Relaxed point defects in Cu3TaSe4 (P-43m)

Each is one defect in a periodic cell, named by the atoms that it adds and removes. Nearby atoms may have rearranged, and its site needn't be the most stable one. Unless it was free, the lattice is the bulk crystal's, which may come from another functional.

One Se vacancy (Cu18Se23Ta6, charge +2), relaxed in r2SCAN:
47
Lattice="-5.6672 -5.6672 5.6672 -5.6672 5.6672 5.6672 -5.6672 0 -11.3344" pbc="T T T"
Cu -8.488 -0.034 -8.51
Se -9.912 -1.448 -7.079
Se -7.072 1.419 -7.086
Cu -8.273 -2.62 -5.78
Cu -8.514 2.839 -5.689
Se -9.938 1.41 -4.279
Se -12.749 -1.436 -4.249
Se -7.079 -1.422 -4.171
Ta -8.517 -2.874 -2.865
Cu -8.515 0.011 -2.856
Cu -2.845 -0.007 -2.856
Ta -8.528 2.825 -2.873
Cu -5.652 -2.826 -2.827
Cu -11.344 2.825 -2.847
Cu -11.449 -2.599 -2.604
Se -9.928 4.279 -1.458
Se -7.07 -4.169 -1.417
Se -9.821 -1.426 -1.416
Se -4.236 -1.433 -1.42
Se -12.751 1.409 -1.406
Se -7.116 1.434 -1.441
Cu -8.472 -2.819 0.009
Cu -8.528 2.86 -0.027
Se -9.929 -4.229 1.406
Se -12.771 -1.398 1.397
Se -7.071 -1.43 1.434
Se -9.918 1.421 1.406
Se -4.25 1.373 1.403
Se -7.09 4.235 1.399
Cu -5.672 -2.88 2.833
Cu -11.353 -2.819 2.827
Ta -8.505 -2.839 2.836
Cu -8.51 -0.008 2.84
Ta -8.492 2.826 2.82
Cu -5.679 2.794 2.789
Ta -2.857 2.794 2.808
Cu -13.962 -0.08 3.013
Se -7.104 -4.268 4.242
Se -7.09 1.41 4.233
Se -4.273 4.206 4.221
Se -9.919 -1.439 4.256
Cu -8.51 -2.866 5.662
Cu -8.514 2.797 5.658
Se -9.926 1.38 7.082
Se -7.1 4.21 7.073
Cu -8.517 -0.031 8.519
Ta -8.517 2.796 8.474

One Se vacancy (Cu18Se23Ta6, charge -2), loosely relaxed in r2SCAN:
47
Lattice="-5.6672 -5.6672 5.6672 -5.6672 5.6672 5.6672 -5.6672 0 -11.3344" pbc="T T T"
Ta -8.437 2.758 -8.492
Se -9.916 -1.597 -6.986
Se -7.129 1.31 -7.042
Cu -8.5 2.832 -5.653
Cu -8.639 -3.044 -5.529
Se -12.626 -1.601 -4.218
Se -6.914 -1.214 -4.228
Se -9.89 1.433 -4.198
Se -12.752 4.22 -4.206
Ta -8.462 -2.745 -2.991
Cu -14.045 -0.069 -2.901
Cu -2.853 0.03 -2.859
Cu -5.662 -2.715 -2.801
Cu -8.382 0.054 -2.777
Cu -11.37 2.752 -2.771
Ta -8.532 2.923 -2.815
Cu -10.962 -3.522 -2.732
Se -7.116 -4.226 -1.543
Se -15.524 -1.434 -1.472
Se -9.926 -1.379 -1.527
Se -4.189 -1.401 -1.389
Se -7.055 1.562 -1.406
Se -10.02 4.244 -1.399
Se -12.831 1.386 -1.322
Cu -8.52 -2.789 -0.094
Cu -8.528 2.895 0.003
Se -9.929 -4.18 1.384
Se -7.066 -1.424 1.378
Se -12.88 -1.315 1.425
Se -4.227 1.386 1.417
Se -9.911 1.482 1.438
Se -7.075 4.28 1.412
Cu -5.647 -2.864 2.771
Ta -8.488 -2.809 2.791
Cu -11.351 -2.715 2.765
Cu -8.458 0.03 2.8
Cu -5.626 2.846 2.792
Ta -8.47 2.863 2.836
Cu -2.918 -0.087 2.904
Cu -14.866 0.414 2.89
Se -7.088 -4.243 4.201
Se -9.871 -1.389 4.227
Se -7.041 1.435 4.225
Cu -8.474 -2.834 5.654
Cu -8.453 2.825 5.655
Se -9.876 1.357 7.034
Ta -8.502 2.766 8.495

One Se vacancy (Cu18Se23Ta6, charge -1, atomic moments summing to 0.6 μB), relaxed in r2SCAN:
47
Lattice="-5.6672 -5.6672 5.6672 -5.6672 5.6672 5.6672 -5.6672 0 -11.3344" pbc="T T T"
Ta -8.433 2.753 -8.49
Cu -8.545 -0.077 -8.437
Se -9.92 -1.549 -7.019
Se -7.095 1.324 -7.045
Cu -8.484 2.838 -5.655
Cu -8.475 -2.888 -5.584
Se -7.005 -1.308 -4.3
Se -12.595 -1.622 -4.21
Se -9.9 1.442 -4.214
Se -12.773 4.202 -4.209
Cu -5.66 -2.773 -2.869
Ta -8.47 -2.747 -2.883
Cu -14.042 -0.083 -2.888
Cu -2.868 0.014 -2.853
Cu -10.993 -3.447 -2.811
Cu -8.417 0.065 -2.821
Ta -14.168 2.76 -2.809
Cu -11.359 2.785 -2.774
Ta -8.536 2.93 -2.828
Se -7.116 -4.214 -1.499
Se -15.519 -1.444 -1.472
Se -9.915 -1.373 -1.477
Se -4.231 -1.426 -1.415
Se -12.773 1.37 -1.361
Se -7.07 1.547 -1.434
Se -10.005 4.283 -1.418
Cu -8.509 -2.782 -0.038
Cu -8.529 2.899 -0.008
Se -9.939 -4.176 1.401
Se -7.064 -1.427 1.418
Se -12.892 -1.278 1.426
Se -4.225 1.381 1.428
Se -9.898 1.45 1.418
Se -7.083 4.268 1.414
Cu -5.657 -2.882 2.807
Ta -8.495 -2.819 2.82
Cu -11.359 -2.696 2.775
Cu -8.473 0.015 2.833
Cu -14.834 0.408 2.798
Ta -8.482 2.849 2.831
Cu -5.633 2.836 2.799
Se -7.1 -4.266 4.218
Se -7.06 1.439 4.238
Se -9.879 -1.403 4.257
Cu -8.473 -2.849 5.67
Cu -8.501 2.812 5.669
Se -9.878 1.349 7.077

One Cu vacancy (Cu17Se24Ta6, charge -1), loosely relaxed in r2SCAN:
47
Lattice="-5.6672 -5.6672 5.6672 -5.6672 5.6672 5.6672 -5.6672 0 -11.3344" pbc="T T T"
Se -7.099 -1.42 -9.899
Cu -8.53 -0.001 -8.462
Se -9.918 -1.458 -7.064
Se -7.11 1.419 -7.105
Cu -8.486 -2.888 -5.66
Cu -8.51 2.787 -5.68
Se -7.099 -1.428 -4.254
Se -9.891 -4.246 -4.231
Se -9.908 1.409 -4.218
Ta -14.132 -2.84 -2.84
Ta -8.528 -2.837 -2.833
Cu -5.677 -2.829 -2.841
Cu -8.485 -0.011 -2.788
Cu -2.825 0.005 -2.819
Cu -11.33 2.827 -2.823
Ta -8.488 2.837 -2.843
Se -7.076 -4.242 -1.421
Se -9.885 -1.441 -1.419
Se -4.251 -1.42 -1.425
Se -12.756 1.4 -1.448
Se -7.065 1.449 -1.417
Se -9.902 4.253 -1.436
Cu -8.471 -2.8 -0.003
Cu -8.496 2.858 -0.003
Se -9.89 -4.24 1.408
Se -12.752 -1.445 1.388
Se -7.068 -1.413 1.444
Se -9.903 1.435 1.419
Se -4.244 1.42 1.41
Se -7.081 4.254 1.425
Cu -11.327 -2.833 2.801
Ta -8.495 -2.829 2.833
Cu -5.672 -2.842 2.846
Cu -14.141 0.004 2.794
Cu -8.494 0.007 2.846
Ta -8.495 2.844 2.832
Cu -5.655 2.828 2.818
Se -9.928 -1.42 4.225
Se -4.247 4.231 4.243
Se -7.099 -4.234 4.266
Se -7.087 1.438 4.251
Cu -8.516 -2.792 5.671
Cu -8.511 2.846 5.663
Se -7.103 -1.428 7.09
Se -9.932 1.435 7.079
Cu -8.521 -0.016 8.461
Ta -8.506 2.826 8.503

One Ta vacancy (Cu18Se24Ta5, charge -5), loosely relaxed in r2SCAN:
47
Lattice="-5.6672 -5.6672 5.6672 -5.6672 5.6672 5.6672 -5.6672 0 -11.3344" pbc="T T T"
Se -7.079 -1.424 -9.86
Ta -8.494 -2.826 -8.432
Cu -8.517 0.013 -8.444
Se -7.046 1.453 -7.122
Se -9.893 -1.432 -7.02
Cu -8.482 2.789 -5.665
Cu -8.509 -2.838 -5.328
Se -10.04 -4.391 -4.375
Se -6.949 -1.301 -4.387
Se -12.692 -1.418 -4.24
Se -9.87 1.363 -4.204
Ta -14.104 -2.828 -2.861
Cu -5.683 2.785 -2.877
Cu -11.016 -2.843 -2.848
Cu -6.017 -2.841 -2.832
Cu -8.503 -0.412 -2.829
Cu -14.114 0.016 -2.845
Cu -2.875 0.005 -2.806
Cu -11.315 2.78 -2.796
Ta -8.496 2.837 -2.837
Se -7.122 1.373 -1.456
Se -15.54 -1.437 -1.438
Se -4.311 -1.444 -1.441
Se -12.778 1.449 -1.361
Se -9.885 4.254 -1.443
Se -10.07 -1.311 -1.29
Cu -8.519 -2.833 -0.313
Cu -8.524 2.794 -0.007
Se -7.103 -1.417 1.345
Se -9.894 -4.237 1.377
Se -12.79 -1.404 1.437
Se -4.219 1.437 1.399
Se -7.115 4.233 1.425
Se -9.953 1.461 1.467
Ta -8.497 -2.825 2.747
Cu -5.665 -2.727 2.816
Cu -8.465 0.021 2.786
Cu -14.172 0.279 2.837
Cu -5.659 2.838 2.821
Ta -8.537 2.841 2.852
Se -7.084 -4.201 4.214
Se -9.914 -1.423 4.177
Se -7.09 1.443 4.268
Se -12.641 1.295 4.384
Cu -8.479 -2.755 5.632
Cu -8.519 2.901 5.687
Se -9.909 1.456 7.113

One Ta vacancy (Cu18Se24Ta5, charge -4, atomic moments summing to 0.8 μB), loosely relaxed in r2SCAN:
47
Lattice="-5.6672 -5.6672 5.6672 -5.6672 5.6672 5.6672 -5.6672 0 -11.3344" pbc="T T T"
Se -7.085 -1.413 -9.872
Cu -8.515 0.011 -8.455
Ta -8.491 -2.829 -8.445
Se -7.051 1.442 -7.107
Se -9.899 -1.432 -7.039
Cu -8.483 2.803 -5.667
Cu -8.492 -2.855 -5.469
Se -9.972 -4.314 -4.331
Se -7.061 -1.419 -4.268
Se -12.695 -1.436 -4.238
Se -9.892 1.395 -4.221
Ta -14.107 -2.832 -2.852
Cu -14.118 0.008 -2.856
Cu -5.679 2.792 -2.877
Cu -11.108 -2.851 -2.815
Cu -5.88 -2.852 -2.813
Cu -8.522 -0.215 -2.828
Cu -2.87 0.005 -2.81
Cu -11.323 2.808 -2.808
Ta -8.5 2.838 -2.838
Se -15.542 -1.428 -1.441
Se -4.291 -1.436 -1.425
Se -12.757 1.431 -1.395
Se -7.116 1.393 -1.448
Se -9.89 4.258 -1.438
Se -10.018 -1.33 -1.322
Cu -8.511 -2.843 -0.226
Cu -8.52 2.807 -0.004
Se -9.895 -4.237 1.371
Se -12.787 -1.41 1.437
Se -7.098 -1.427 1.356
Se -9.934 1.443 1.45
Se -4.225 1.439 1.406
Se -7.115 4.242 1.425
Ta -8.498 -2.829 2.755
Cu -5.665 -2.753 2.82
Cu -8.464 0.014 2.793
Cu -14.188 0.161 2.839
Ta -8.54 2.842 2.845
Cu -5.663 2.843 2.822
Se -7.087 -4.209 4.219
Se -9.912 -1.423 4.183
Se -12.68 1.335 4.319
Se -7.095 1.446 4.26
Cu -8.488 -2.771 5.64
Cu -8.517 2.888 5.685
Se -9.91 1.45 7.11

One interstitial Se atom (Cu18Se25Ta6, charge -2), loosely relaxed in r2SCAN:
49
Lattice="-5.6672 -5.6672 5.6672 -5.6672 5.6672 5.6672 -5.6672 0 -11.3344" pbc="T T T"
Se -9.912 -1.453 -7.063
Se -7.127 1.39 -7.094
Cu -8.429 -2.938 -5.739
Cu -8.582 2.675 -5.673
Se -10.14 -4.217 -4.224
Se -7.183 -1.149 -4.181
Se -9.991 1.369 -4.203
Se -4.224 1.403 -4.218
Cu -11.334 2.955 -2.957
Ta -8.402 -2.927 -2.934
Ta -14.162 -2.826 -2.83
Cu -11.339 -2.821 -2.788
Cu -2.81 0.015 -2.806
Ta -8.533 2.744 -2.795
Cu -8.626 -0.061 -2.71
Cu -5.656 2.65 -2.742
Se -12.75 1.389 -1.793
Se -4.28 -1.414 -1.48
Se -9.98 -1.472 -1.36
Se -15.527 -1.381 -1.401
Se -9.895 4.277 -1.438
Se -7.129 1.359 -1.331
Se -7.108 -4.21 -1.195
Cu -8.537 -2.803 0.004
Cu -8.375 2.959 -0.006
Se -12.553 1.277 1.216
Se -12.716 -1.776 1.4
Se -7.078 -1.422 1.447
Se -1.479 -1.317 1.359
Se -9.549 1.396 1.418
Se -4.287 1.455 1.437
Se -6.991 4.331 1.459
Ta -2.878 -2.801 2.73
Cu -14.07 -0.065 2.734
Cu -11.263 2.739 2.745
Ta -8.501 -2.825 2.845
Cu -5.679 -2.823 2.838
Cu -2.899 0.008 2.845
Ta -8.393 2.88 2.859
Cu -5.623 2.896 2.889
Cu -8.323 -0.001 2.954
Se -9.926 -1.422 4.248
Se -7.086 -4.226 4.273
Se -7.011 1.495 4.354
Cu -8.545 2.908 5.63
Cu -8.532 -2.83 5.669
Se -10.014 1.483 6.983
Se -7.101 -1.442 7.06
Cu -8.596 0.002 8.286

One interstitial Se atom (Cu18Se25Ta6, charge -1, atomic moments summing to 0.8 μB), loosely relaxed in r2SCAN:
49
Lattice="-5.6672 -5.6672 5.6672 -5.6672 5.6672 5.6672 -5.6672 0 -11.3344" pbc="T T T"
Se -7.107 1.391 -7.094
Cu -8.5 -2.855 -5.728
Cu -8.542 2.705 -5.656
Se -10.076 -4.211 -4.243
Se -7.212 -1.13 -4.183
Se -9.994 1.411 -4.196
Se -4.229 1.392 -4.235
Ta -8.43 -2.868 -2.919
Cu -11.357 2.966 -2.922
Ta -14.152 -2.832 -2.832
Cu -11.33 -2.829 -2.806
Cu -2.822 -0.002 -2.826
Cu -5.657 2.661 -2.752
Ta -8.535 2.773 -2.782
Cu -8.64 -0.022 -2.711
Se -12.788 1.392 -1.76
Se -4.272 -1.428 -1.482
Se -9.977 -1.469 -1.361
Se -15.526 -1.402 -1.399
Se -9.911 4.279 -1.422
Se -7.098 -4.223 -1.269
Se -7.143 1.378 -1.325
Cu -8.521 -2.815 -0.003
Cu -8.432 2.93 0.023
Se -12.495 1.408 1.1
Se -12.718 -1.708 1.436
Se -7.066 -1.445 1.447
Se -1.484 -1.329 1.351
Se -4.269 1.445 1.428
Se -9.583 1.349 1.47
Se -7.003 4.296 1.458
Ta -2.894 -2.801 2.706
Cu -14.042 -0.041 2.729
Ta -8.495 -2.852 2.839
Cu -5.682 -2.866 2.842
Cu -2.882 0.015 2.839
Cu -11.262 2.713 2.818
Ta -8.381 2.853 2.873
Cu -5.611 2.869 2.88
Cu -8.312 -0.035 2.981
Se -4.26 -1.447 4.241
Se -7.084 -4.26 4.266
Se -9.913 -1.45 4.251
Se -6.993 1.477 4.358
Cu -8.549 2.88 5.625
Cu -8.509 -2.846 5.662
Se -10.009 1.462 6.972
Se -7.096 -1.437 7.063
Cu -8.611 -0.009 8.31

One interstitial Cu atom (Cu19Se24Ta6, charge +1), relaxed in r2SCAN:
49
Lattice="-5.6672 -5.6672 5.6672 -5.6672 5.6672 5.6672 -5.6672 0 -11.3344" pbc="T T T"
Cu -8.491 -0.022 -8.483
Se -9.89 -1.468 -7.071
Se -7.092 1.42 -7.072
Cu -8.503 2.857 -5.68
Cu -8.468 -2.859 -5.632
Se -9.901 1.455 -4.253
Se -9.965 -4.206 -4.229
Se -7.103 -1.371 -4.233
Ta -8.472 2.875 -2.865
Cu -11.357 -2.799 -2.785
Ta -8.512 -2.804 -2.825
Cu -8.524 0.039 -2.812
Cu -2.839 -0.017 -2.824
Ta -14.152 2.808 -2.826
Cu -11.313 2.855 -2.835
Se -9.885 4.294 -1.473
Se -7.111 -4.216 -1.386
Se -4.264 -1.469 -1.444
Se -9.926 -1.393 -1.406
Se -12.701 1.378 -1.424
Se -7.086 1.467 -1.43
Cu -8.526 -2.794 0.015
Cu -8.515 2.88 -0.029
Cu -12.449 1.131 1.102
Se -9.911 -4.243 1.424
Se -12.69 -1.407 1.358
Se -7.071 -1.43 1.436
Se -9.913 1.38 1.358
Se -4.249 1.386 1.431
Se -7.098 4.232 1.419
Cu -5.663 -2.866 2.845
Cu -11.306 -2.817 2.84
Ta -8.485 -2.846 2.843
Cu -8.498 -0.016 2.849
Cu -14.133 0.058 2.775
Cu -11.371 2.801 2.799
Ta -8.511 2.812 2.813
Cu -5.675 2.812 2.818
Ta -2.843 2.814 2.831
Se -7.097 1.416 4.235
Se -4.269 4.229 4.239
Se -7.09 -4.271 4.258
Se -9.898 -1.433 4.264
Cu -8.511 -2.867 5.674
Cu -8.511 2.811 5.662
Se -7.102 -1.435 7.087
Se -9.906 1.408 7.103
Se -7.094 4.226 7.088
Cu -8.517 -0.025 8.509

One interstitial Ta atom (Cu18Se24Ta7, charge +5), loosely relaxed in r2SCAN:
49
Lattice="-5.6672 -5.6672 5.6672 -5.6672 5.6672 5.6672 -5.6672 0 -11.3344" pbc="T T T"
Cu -8.523 0.001 -8.459
Se -7.097 1.436 -7.088
Cu -8.49 -2.783 -5.671
Cu -8.495 2.843 -5.668
Se -10.024 -4.252 -4.292
Se -7.073 -1.427 -4.24
Se -9.896 1.438 -4.246
Cu -11.252 3.029 -2.986
Cu -8.476 -0.001 -2.871
Ta -8.469 -2.827 -2.825
Cu -2.859 -0.009 -2.809
Ta -8.485 2.814 -2.806
Cu -11.406 -2.647 -2.675
Cu -5.581 2.695 -2.723
Se -7.101 -4.256 -1.433
Se -9.837 -1.404 -1.401
Se -4.278 -1.435 -1.41
Se -12.639 1.414 -1.384
Se -7.099 1.402 -1.419
Se -9.878 4.235 -1.401
Cu -8.465 -2.842 0.006
Ta -14.174 0.014 -0.005
Cu -8.459 2.808 0.016
Se -9.903 -4.257 1.402
Se -12.65 -1.379 1.393
Se -7.052 -1.425 1.408
Se -1.491 -1.397 1.402
Se -9.91 1.408 1.402
Se -4.221 1.402 1.411
Se -7.088 4.248 1.432
Cu -5.743 2.697 2.709
Cu -5.676 -2.86 2.822
Ta -8.475 -2.833 2.815
Ta -2.859 -2.825 2.814
Cu -14.183 -0.001 2.835
Cu -8.495 -0.018 2.814
Cu -11.325 2.807 2.834
Ta -8.521 2.833 2.84
Ta -2.834 2.815 2.8
Se -9.91 -1.432 4.242
Se -4.259 -1.435 4.234
Se -7.099 1.4 4.243
Se -7.092 -4.263 4.252
Se -4.346 4.275 4.269
Cu -8.518 -2.858 5.65
Cu -8.515 2.824 5.65
Se -7.109 -1.421 7.071
Se -9.898 1.418 7.085
Cu -8.49 0.007 8.482

One interstitial Ta atom (Cu18Se24Ta7, charge +4, atomic moments summing to 0.7 μB), relaxed in r2SCAN:
49
Lattice="-5.6672 -5.6672 5.6672 -5.6672 5.6672 5.6672 -5.6672 0 -11.3344" pbc="T T T"
Cu -8.518 0.004 -8.461
Se -7.097 1.438 -7.08
Cu -8.488 -2.801 -5.666
Cu -8.49 2.852 -5.671
Se -10.02 -4.233 -4.259
Se -9.889 1.442 -4.258
Se -4.233 1.403 -4.257
Se -7.082 -1.422 -4.246
Cu -11.242 3.033 -2.998
Cu -8.485 -0.001 -2.866
Ta -8.47 -2.82 -2.818
Cu -2.845 -0.009 -2.809
Ta -8.484 2.812 -2.806
Cu -11.406 -2.646 -2.669
Cu -5.579 2.672 -2.705
Se -7.096 -4.252 -1.428
Se -9.842 -1.4 -1.391
Se -4.272 -1.431 -1.413
Se -12.641 1.434 -1.419
Se -7.11 1.391 -1.406
Se -9.878 4.241 -1.407
Cu -8.47 -2.847 0.012
Ta -14.172 0.009 -0.004
Cu -8.477 2.811 0.017
Se -12.639 -1.408 1.416
Se -7.06 -1.424 1.409
Se -1.485 -1.388 1.396
Se -9.923 1.411 1.406
Se -4.211 1.396 1.4
Se -7.093 4.24 1.421
Cu -5.751 2.678 2.687
Cu -5.672 -2.851 2.82
Ta -8.476 -2.834 2.819
Ta -2.856 -2.817 2.809
Cu -14.173 -0.001 2.837
Cu -8.504 -0.018 2.813
Cu -11.33 2.817 2.833
Ta -8.523 2.832 2.835
Ta -2.833 2.813 2.8
Se -9.912 -1.439 4.246
Se -4.249 -1.435 4.245
Se -7.103 1.398 4.237
Se -4.356 4.249 4.244
Se -7.082 -4.255 4.251
Cu -8.507 -2.847 5.647
Cu -8.512 2.826 5.646
Se -7.108 -1.414 7.081
Se -9.901 1.424 7.08
Cu -8.504 0.008 8.484

Se in place of one Cu atom (Cu17Se25Ta6, charge +3), loosely relaxed in r2SCAN:
48
Lattice="-5.6672 -5.6672 5.6672 -5.6672 5.6672 5.6672 -5.6672 0 -11.3344" pbc="T T T"
Se -9.9 -1.468 -7.033
Se -7.373 1.358 -7.039
Cu -8.381 -2.836 -5.67
Cu -8.633 2.853 -5.646
Se -9.637 -4.343 -4.28
Se -6.965 -1.427 -4.28
Se -9.908 1.368 -4.204
Se -11.33 -2.768 -2.908
Cu -8.35 0.002 -2.867
Ta -8.301 -2.84 -2.825
Cu -2.821 0.015 -2.821
Cu -11.325 2.844 -2.824
Ta -8.486 2.814 -2.824
Se -12.744 1.374 -1.451
Se -4.24 -1.395 -1.417
Se -7.03 1.446 -1.418
Se -9.883 4.24 -1.413
Se -9.576 -1.353 -1.321
Cu -8.343 -2.883 0.032
Cu -8.454 2.846 0.002
Se -9.865 -4.235 1.383
Se -12.774 -1.45 1.375
Se -1.445 -1.402 1.442
Se -9.869 1.422 1.395
Se -4.391 1.402 1.418
Se -7.086 4.278 1.419
Se -7.036 -1.411 1.461
Cu -11.321 -2.843 2.771
Ta -8.497 -2.811 2.835
Cu -8.493 0.005 2.841
Cu -2.962 -0.027 2.801
Cu -11.245 2.829 2.82
Cu -5.757 2.824 2.834
Ta -3.03 2.832 2.825
Ta -8.496 2.855 2.833
Cu -5.671 -2.857 2.882
Cu -14.053 -0.038 2.9
Se -9.962 -1.407 4.205
Se -7.129 -4.226 4.298
Se -12.606 1.404 4.253
Se -7.124 1.423 4.278
Se -4.381 4.243 4.269
Cu -8.667 -2.877 5.638
Cu -8.519 2.863 5.669
Se -7.431 -1.331 6.987
Se -9.942 1.448 7.082
Ta -8.5 2.818 8.499
Cu -8.643 0.015 8.555

Se in place of one Cu atom (Cu17Se25Ta6, charge +1), loosely relaxed in r2SCAN:
48
Lattice="-5.6672 -5.6672 5.6672 -5.6672 5.6672 5.6672 -5.6672 0 -11.3344" pbc="T T T"
Se -7.072 -1.412 -9.861
Ta -8.493 -2.822 -8.47
Cu -8.502 -0.011 -8.387
Se -9.882 -1.454 -6.997
Se -9.895 4.146 -7.019
Se -7.147 1.3 -6.947
Cu -8.41 -2.88 -5.636
Cu -8.561 2.69 -5.635
Se -9.75 -4.296 -4.23
Se -7.001 -1.449 -4.245
Se -9.927 1.334 -4.157
Se -11.706 -2.076 -3.563
Cu -5.673 2.769 -2.932
Ta -14.03 -2.865 -2.785
Ta -8.377 -2.875 -2.812
Cu -8.409 -0.054 -2.805
Cu -2.81 -0.005 -2.82
Cu -11.329 2.816 -2.799
Ta -8.484 2.78 -2.817
Se -9.726 -1.457 -1.362
Se -4.208 -1.427 -1.407
Se -12.754 1.374 -1.434
Se -7.027 1.408 -1.414
Se -9.863 4.217 -1.402
Cu -8.368 -2.884 0.028
Cu -8.428 2.835 0.011
Se -9.848 -4.266 1.381
Se -12.782 -1.5 1.371
Se -9.857 1.426 1.413
Se -7.028 4.244 1.444
Se -7.045 -1.402 1.471
Se -4.214 1.365 1.518
Ta -8.486 -2.835 2.826
Cu -11.256 2.817 2.838
Ta -8.452 2.839 2.841
Cu -5.604 2.816 2.847
Cu -5.681 -2.79 2.937
Cu -14.089 -0.054 2.865
Cu -8.502 -0.001 2.853
Se -10.005 -1.453 4.164
Se -7.114 -4.238 4.295
Se -12.632 1.379 4.255
Se -7.07 1.428 4.264
Cu -8.735 -2.952 5.602
Cu -8.477 2.849 5.693
Se -7.814 -1.019 6.692
Se -9.99 1.513 7.12
Cu -8.728 0.061 8.631

Se in place of one Ta atom (Cu18Se25Ta5, charge -1), loosely relaxed in r2SCAN:
48
Lattice="-5.6672 -5.6672 5.6672 -5.6672 5.6672 5.6672 -5.6672 0 -11.3344" pbc="T T T"
Se -7.094 -1.428 -9.897
Ta -8.491 -2.831 -8.466
Cu -8.49 0.004 -8.463
Se -9.902 -1.431 -7.058
Se -7.052 1.444 -7.094
Cu -8.49 2.82 -5.66
Cu -8.495 -2.834 -5.48
Se -10.048 -4.393 -4.388
Se -6.949 -1.272 -4.381
Se -12.72 -1.433 -4.253
Se -9.893 1.398 -4.22
Cu -5.673 2.814 -2.853
Ta -14.129 -2.833 -2.843
Cu -11.155 -2.836 -2.844
Se -8.505 -2.822 -2.841
Cu -5.857 -2.839 -2.833
Cu -8.502 -0.171 -2.823
Cu -14.112 0.004 -2.828
Cu -2.861 -0.003 -2.82
Cu -11.327 2.821 -2.816
Ta -8.499 2.836 -2.831
Se -15.555 -1.431 -1.439
Se -4.282 -1.437 -1.426
Se -12.752 1.441 -1.381
Se -7.106 1.412 -1.427
Se -9.903 4.259 -1.437
Se -10.062 -1.283 -1.286
Cu -8.504 -2.835 -0.185
Cu -8.533 2.825 -0.002
Se -9.899 -4.235 1.391
Se -12.774 -1.409 1.434
Se -7.095 -1.43 1.386
Se -9.948 1.432 1.44
Se -4.224 1.42 1.427
Se -7.11 4.235 1.425
Ta -8.496 -2.834 2.795
Cu -5.664 -2.808 2.826
Cu -8.497 -0.002 2.816
Cu -14.174 0.155 2.827
Ta -8.531 2.834 2.836
Cu -5.665 2.831 2.819
Se -7.089 -4.239 4.226
Se -9.907 -1.437 4.225
Se -7.099 1.432 4.24
Se -12.623 1.275 4.377
Cu -8.489 -2.828 5.652
Cu -8.518 2.847 5.669
Se -9.895 1.425 7.113

Se in place of one Ta atom (Cu18Se25Ta5, charge -3), loosely relaxed in r2SCAN:
48
Lattice="-5.6672 -5.6672 5.6672 -5.6672 5.6672 5.6672 -5.6672 0 -11.3344" pbc="T T T"
Se -7.069 -1.404 -9.896
Ta -8.483 -2.81 -8.473
Se -9.881 -1.403 -7.066
Se -7.089 1.455 -7.135
Cu -8.502 2.808 -5.68
Cu -8.503 -2.82 -5.524
Se -10.079 -4.377 -4.505
Se -7.007 -1.36 -4.339
Se -9.881 1.378 -4.261
Cu -11.283 -2.749 -2.905
Cu -8.48 -0.179 -2.861
Cu -11.314 2.782 -2.853
Ta -8.48 2.785 -2.852
Cu -5.81 -2.804 -2.846
Cu -14.135 0.033 -2.843
Cu -2.821 0.021 -2.826
Cu -5.644 2.812 -2.819
Se -9.075 -3.478 -2.248
Se -15.556 -1.414 -1.44
Se -4.259 -1.399 -1.445
Se -7.071 1.382 -1.447
Se -12.763 1.451 -1.404
Se -9.885 4.192 -1.449
Se -10.061 -1.178 -1.296
Cu -8.448 -2.741 -0.038
Cu -8.468 2.798 -0.013
Se -9.876 -4.211 1.417
Se -12.73 -1.46 1.4
Se -7.056 -1.363 1.397
Se -9.917 1.461 1.432
Se -4.241 1.455 1.385
Se -7.082 4.25 1.41
Ta -8.468 -2.798 2.792
Cu -5.641 -2.75 2.812
Cu -14.113 -0.037 2.787
Cu -8.479 0.043 2.809
Cu -2.855 0.029 2.826
Cu -5.662 2.849 2.821
Ta -8.518 2.86 2.831
Se -7.052 -4.206 4.212
Se -9.887 -1.403 4.222
Se -7.089 1.461 4.262
Se -12.481 1.294 4.392
Cu -8.474 -2.805 5.633
Cu -8.511 2.908 5.669
Se -7.077 -1.38 7.051
Se -9.904 1.46 7.09
Ta -8.476 -2.807 8.464

Se in place of one Ta atom (Cu18Se25Ta5, charge -5), loosely relaxed in r2SCAN:
48
Lattice="-5.6672 -5.6672 5.6672 -5.6672 5.6672 5.6672 -5.6672 0 -11.3344" pbc="T T T"
Se -7.085 -1.4 -9.884
Cu -8.516 0.052 -8.474
Ta -8.488 -2.776 -8.407
Se -9.932 -1.348 -7.06
Se -7.064 1.502 -7.144
Cu -8.503 2.84 -5.687
Cu -8.566 -2.738 -5.428
Se -10.216 -4.273 -4.577
Se -6.987 -1.218 -4.445
Se -9.913 1.42 -4.267
Se -4.292 1.438 -4.267
Cu -5.924 -2.751 -2.925
Cu -10.934 -2.743 -2.93
Cu -8.546 -0.241 -2.913
Ta -8.527 2.846 -2.859
Cu -14.104 0.033 -2.793
Cu -2.861 -0.004 -2.826
Cu -11.345 2.788 -2.83
Cu -5.7 2.819 -2.842
Se -7.945 -3.828 -1.85
Se -7.145 1.395 -1.476
Se -9.947 4.24 -1.458
Se -4.285 -1.346 -1.407
Se -10.205 -1.108 -1.397
Se -12.781 1.486 -1.34
Cu -8.865 -2.55 -0.036
Cu -8.526 2.803 -0.029
Se -7.125 -1.414 1.332
Se -9.957 1.427 1.326
Se -12.812 -1.374 1.423
Se -4.253 1.437 1.391
Se -7.15 4.205 1.44
Cu -14.557 0.013 2.527
Ta -8.475 -2.866 2.757
Cu -5.66 -2.733 2.817
Cu -8.532 -0.004 2.762
Ta -8.669 2.822 2.835
Cu -5.704 2.832 2.832
Se -7.044 -4.257 4.182
Se -9.861 -1.503 4.213
Se -7.153 1.441 4.225
Se -11.508 1.042 4.52
Cu -8.44 -2.857 5.634
Cu -8.521 2.899 5.687
Se -7.082 -1.405 7.08
Se -9.865 1.466 7.186
Ta -8.489 -2.802 8.467
Se -9.915 -1.41 9.899
